Relaxed structures from a DFT study of the ligand transfer F* + AlH(CH3)2 → H* + AlF(CH3)2, which hands H to the added Al atom (originally bonded to 5 F) on α-AlF3(01-12) with one added AlF3 unit

They can include metastable forms and reference structures, such as a clean host or a free molecule. Learned potentials proposed many of the starting structures, and made any amorphous part.

A slab (Al50C2F147H7), relaxed in r2SCAN+rVV10 with the first 56 atoms held:
206
Lattice="13.872 0 0 0.5614 13.8607 0 0 0 30" pbc="T T F"
F 6.68 0.451 6
F 13.616 0.451 6.001
F 3.353 3.916 6
F 10.285 3.914 6.001
F 6.958 7.379 6.001
F 13.898 7.383 6
F 3.633 10.847 6
F 10.57 10.849 6
F 1.965 0.369 7.363
F 8.901 0.369 7.363
F 3.991 1.794 7.396
F 10.927 1.794 7.397
F 5.574 3.834 7.363
F 12.509 3.834 7.362
F 0.663 5.26 7.395
F 7.6 5.259 7.396
F 2.246 7.3 7.363
F 9.181 7.299 7.362
F 4.272 8.725 7.396
F 11.207 8.725 7.395
F 5.854 10.765 7.363
F 12.791 10.765 7.363
F 0.944 12.19 7.396
F 7.88 12.19 7.396
Al 0.153 0.141 7.579
Al 7.089 0.141 7.579
Al 3.762 3.606 7.579
Al 10.697 3.606 7.58
Al 0.434 7.072 7.579
Al 7.37 7.071 7.579
Al 4.042 10.536 7.579
Al 10.978 10.537 7.579
Al 3.605 0.18 7.966
Al 10.541 0.18 7.967
Al 0.277 3.646 7.966
Al 7.214 3.645 7.967
Al 3.886 7.111 7.966
Al 10.822 7.111 7.965
Al 0.559 10.576 7.966
Al 7.494 10.576 7.966
F 6.93 1.913 8.076
F 13.866 1.913 8.076
F 2.002 3.298 8.083
F 8.938 3.297 8.086
F 3.603 5.378 8.076
F 10.539 5.378 8.075
F 5.611 6.763 8.085
F 12.546 6.763 8.082
F 7.211 8.843 8.075
F 14.147 8.843 8.077
F 2.283 10.227 8.084
F 9.219 10.228 8.083
F 3.883 12.308 8.076
F 10.819 12.308 8.077
F 5.891 13.693 8.084
F 12.827 13.693 8.084
F 11.034 3.354 9.428
F 0.809 6.847 9.405
F 7.746 6.796 9.421
F 11.357 10.276 9.426
F 8.046 13.732 9.423
F 4.09 3.342 9.453
F 4.399 10.27 9.456
F 1.079 13.788 9.462
F 3.293 0.606 9.606
F 10.248 0.605 9.624
F 13.88 4.012 9.611
F 6.953 4.061 9.626
F 3.559 7.524 9.612
F 10.496 7.54 9.611
F 7.175 11.01 9.608
F 14.136 10.953 9.629
F 5.479 0.585 10.842
F 12.404 0.622 10.937
F 7.65 2.005 10.916
F 4.262 5.456 10.865
F 11.195 5.497 10.898
F 5.724 7.507 10.857
F 12.648 7.594 10.89
F 7.883 8.939 10.872
F 9.346 11.008 10.857
F 4.567 12.378 10.882
F 11.501 12.419 10.898
F 9.071 4.09 10.988
F 0.944 8.937 10.97
F 2.411 10.972 10.962
Al 7.222 0.27 11.139
F 0.682 2.026 11.1
F 2.119 4.055 11.078
Al 0.531 7.216 11.129
Al 7.466 7.197 11.131
Al 11.094 10.684 11.142
Al 0.281 0.255 11.225
Al 3.902 3.72 11.207
Al 10.81 3.746 11.157
Al 4.163 10.647 11.218
Al 3.758 0.251 11.306
Al 0.368 3.78 11.349
Al 4.005 7.179 11.34
Al 10.937 7.233 11.345
Al 7.634 10.67 11.32
Al 10.69 0.291 11.367
Al 7.354 3.733 11.384
F 13.932 5.544 11.425
Al 0.689 10.668 11.39
F 12.504 3.374 11.513
F 3.511 2.004 11.631
F 10.4 2.05 11.636
F 5.633 3.349 11.556
F 7.082 5.499 11.627
F 2.243 6.851 11.59
F 9.183 6.891 11.611
F 3.772 8.934 11.623
F 10.667 8.994 11.614
F 5.904 10.322 11.616
F 12.794 10.341 11.627
F 7.393 12.43 11.625
F 14.291 12.406 11.578
F 2.58 13.772 11.593
F 9.495 13.801 11.621
F 6.89 0.713 12.895
F 3.84 4.183 12.939
F 10.689 4.213 12.943
F 14.085 7.486 12.925
F 7.137 7.665 12.868
F 10.773 11.157 12.895
F 13.871 0.495 12.977
F 4.401 6.873 13.044
F 8.101 10.402 13.038
F 3.918 11.065 12.974
F 4.801 13.782 12.987
F 11.07 0.014 13.091
F 7.683 3.472 13.13
F 0.372 3.942 13.111
F 11.303 6.977 13.069
F 1.016 10.422 13.124
F 2.182 0.666 14.232
F 4.324 2.054 14.308
F 2.33 7.484 14.334
F 4.541 8.984 14.311
F 6.07 11.065 14.288
F 9.051 0.641 14.385
F 11.232 2.175 14.4
F 9.262 7.598 14.392
F 11.409 9.108 14.414
Al 7.317 0.434 14.542
F 2.214 3.431 14.482
F 7.848 5.598 14.451
Al 7.526 7.324 14.514
Al 11.179 10.847 14.547
F 12.919 11.036 14.514
Al 10.916 3.892 14.63
Al 0.606 7.322 14.602
F 1.259 12.518 14.605
F 8.151 12.54 14.552
Al 3.901 0.347 14.711
Al 0.434 0.402 14.73
F 13.913 2.14 14.673
Al 3.97 3.794 14.699
F 5.725 4.06 14.657
Al 4.317 10.722 14.718
Al 7.755 10.765 14.799
Al 10.838 0.425 14.91
Al 0.525 3.811 14.899
Al 4.103 7.29 14.857
Al 11.015 7.366 14.894
Al 7.484 3.858 15
F 0.86 5.594 15.03
Al 0.84 10.781 14.987
F 5.672 0.09 15.133
F 9.29 3.526 15.112
F 12.615 4.138 15.14
F 3.746 5.511 15.095
F 10.68 5.577 15.098
F 5.919 6.991 15.114
F 12.803 7.047 15.094
F 7.411 9 15.094
F 2.603 10.429 15.094
F 4.124 12.503 15.076
F 12.597 0.095 15.171
F 7.197 2.041 15.213
F 0.499 8.958 15.164
F 9.523 10.523 15.151
F 11.032 12.485 15.155
H 4.794 10.45 16.301
F 1.064 0.834 16.405
F 3.494 0.86 16.374
F 3.581 3.277 16.412
F 3.763 7.729 16.43
F 10.468 0.884 16.47
F 10.716 7.779 16.48
F 7.329 11.082 16.487
F 1.031 3.381 16.576
F 7.355 4.28 16.603
F 0.525 11.083 16.594
Al 2.292 2.085 16.979
H 6.563 8.181 17.619
Al 5.896 10.671 17.595
H 4.656 12.889 18.019
C 6.245 8.926 18.353
C 5.46 12.329 18.502
F 2.332 2.035 18.606
H 6.323 12.998 18.566
H 5.335 8.526 18.809
H 7.01 8.964 19.133
H 5.135 12.141 19.529

A slab (Al49F146H), relaxed in r2SCAN+rVV10 with the first 56 atoms held:
196
Lattice="13.872 0 0 0.5614 13.8607 0 0 0 30" pbc="T T F"
F 6.68 0.451 6
F 13.616 0.451 6.001
F 3.353 3.916 6
F 10.285 3.914 6.001
F 6.958 7.379 6.001
F 13.898 7.383 6
F 3.633 10.847 6
F 10.57 10.849 6
F 1.965 0.369 7.363
F 8.901 0.369 7.363
F 3.991 1.794 7.396
F 10.927 1.794 7.397
F 5.574 3.834 7.363
F 12.509 3.834 7.362
F 0.663 5.26 7.395
F 7.6 5.259 7.396
F 2.246 7.3 7.363
F 9.181 7.299 7.362
F 4.272 8.725 7.396
F 11.207 8.725 7.395
F 5.854 10.765 7.363
F 12.791 10.765 7.363
F 0.944 12.19 7.396
F 7.88 12.19 7.396
Al 0.153 0.141 7.579
Al 7.089 0.141 7.579
Al 3.762 3.606 7.579
Al 10.697 3.606 7.58
Al 0.434 7.072 7.579
Al 7.37 7.071 7.579
Al 4.042 10.536 7.579
Al 10.978 10.537 7.579
Al 3.605 0.18 7.966
Al 10.541 0.18 7.967
Al 0.277 3.646 7.966
Al 7.214 3.645 7.967
Al 3.886 7.111 7.966
Al 10.822 7.111 7.965
Al 0.559 10.576 7.966
Al 7.494 10.576 7.966
F 6.93 1.913 8.076
F 13.866 1.913 8.076
F 2.002 3.298 8.083
F 8.938 3.297 8.086
F 3.603 5.378 8.076
F 10.539 5.378 8.075
F 5.611 6.763 8.085
F 12.546 6.763 8.082
F 7.211 8.843 8.075
F 14.147 8.843 8.077
F 2.283 10.227 8.084
F 9.219 10.228 8.083
F 3.883 12.308 8.076
F 10.819 12.308 8.077
F 5.891 13.693 8.084
F 12.827 13.693 8.084
F 11.035 3.353 9.426
F 0.812 6.846 9.406
F 7.741 6.805 9.427
F 4.417 10.25 9.418
F 11.349 10.275 9.431
F 8.043 13.734 9.424
F 4.088 3.347 9.458
F 1.082 13.784 9.461
F 3.294 0.619 9.604
F 10.252 0.602 9.624
F 13.891 4.013 9.613
F 6.956 4.063 9.625
F 3.562 7.527 9.613
F 10.498 7.538 9.612
F 7.182 10.993 9.619
F 14.118 10.95 9.625
F 5.478 0.588 10.848
F 4.565 12.383 10.831
F 12.409 0.613 10.941
F 7.655 2.007 10.911
F 4.263 5.462 10.881
F 11.199 5.492 10.895
F 5.721 7.514 10.87
F 12.652 7.59 10.887
F 7.867 8.941 10.902
F 2.404 10.965 10.891
F 9.339 10.999 10.895
F 11.502 12.413 10.894
F 9.075 4.09 10.989
F 0.946 8.934 10.968
Al 7.225 0.273 11.144
F 0.688 2.021 11.099
F 2.124 4.053 11.091
Al 0.53 7.213 11.13
Al 7.467 7.197 11.146
Al 4.155 10.653 11.133
Al 0.286 0.252 11.224
Al 3.907 3.72 11.215
Al 10.813 3.742 11.158
Al 11.093 10.679 11.151
Al 3.762 0.253 11.304
Al 4.005 7.185 11.344
Al 10.94 7.227 11.345
Al 10.692 0.284 11.369
Al 7.359 3.733 11.387
Al 0.371 3.775 11.353
F 13.939 5.541 11.431
Al 0.688 10.663 11.381
Al 7.626 10.671 11.36
F 12.508 3.367 11.504
F 3.515 2.001 11.642
F 10.404 2.045 11.633
F 5.637 3.346 11.551
F 7.079 5.498 11.627
F 2.246 6.859 11.594
F 9.186 6.888 11.611
F 3.768 8.955 11.612
F 10.675 8.987 11.617
F 5.871 10.346 11.618
F 12.802 10.336 11.633
F 7.381 12.436 11.621
F 14.305 12.398 11.58
F 2.587 13.763 11.587
F 9.497 13.798 11.62
F 6.897 0.733 12.89
F 3.858 4.183 12.946
F 10.698 4.204 12.941
F 14.091 7.489 12.927
F 7.134 7.648 12.887
F 3.845 11.126 12.876
F 10.793 11.153 12.894
F 13.889 0.486 12.976
F 4.792 13.741 12.99
F 11.073 0.006 13.089
F 7.685 3.484 13.133
F 0.366 3.931 13.114
F 4.394 6.921 13.058
F 11.32 6.966 13.064
F 1.063 10.419 13.118
F 8.003 10.396 13.087
F 2.2 0.628 14.238
F 4.325 2.035 14.301
F 2.332 7.481 14.344
F 9.063 0.624 14.41
F 11.24 2.164 14.39
F 9.272 7.59 14.365
F 4.505 9.034 14.39
F 11.445 9.094 14.412
F 5.982 10.997 14.439
F 8.136 12.528 14.428
Al 7.325 0.404 14.535
F 2.22 3.43 14.471
F 7.839 5.601 14.503
Al 7.534 7.333 14.539
Al 4.243 10.769 14.52
Al 11.187 10.834 14.548
F 12.937 11.028 14.499
Al 10.924 3.879 14.63
Al 0.606 7.315 14.606
F 1.278 12.501 14.591
Al 3.916 0.334 14.725
Al 0.446 0.391 14.734
F 13.928 2.126 14.672
Al 3.974 3.775 14.706
F 5.726 4.046 14.672
Al 10.849 0.413 14.916
Al 0.534 3.798 14.905
Al 4.097 7.271 14.882
Al 11.015 7.36 14.886
Al 7.755 10.776 14.927
Al 7.488 3.84 15.015
F 0.864 5.587 15.025
Al 0.833 10.781 14.987
F 5.671 0.067 15.119
F 9.296 3.517 15.111
F 12.622 4.121 15.147
F 3.747 5.499 15.099
F 10.692 5.567 15.087
F 5.902 7.005 15.11
F 12.811 7.047 15.105
F 2.643 10.451 15.143
F 9.554 10.496 15.116
F 4.133 12.45 15.113
F 12.613 0.075 15.159
F 7.199 2.019 15.2
F 0.524 8.962 15.158
F 7.426 8.978 15.157
F 11.056 12.474 15.16
F 1.069 0.807 16.404
F 3.507 0.824 16.384
F 3.591 3.252 16.408
F 3.75 7.724 16.447
F 10.515 0.892 16.477
F 10.703 7.758 16.472
F 7.454 11.207 16.505
F 1.038 3.37 16.575
F 7.358 4.228 16.625
F 0.546 11.089 16.594
Al 2.301 2.057 17.043
H 2.335 2.019 18.589
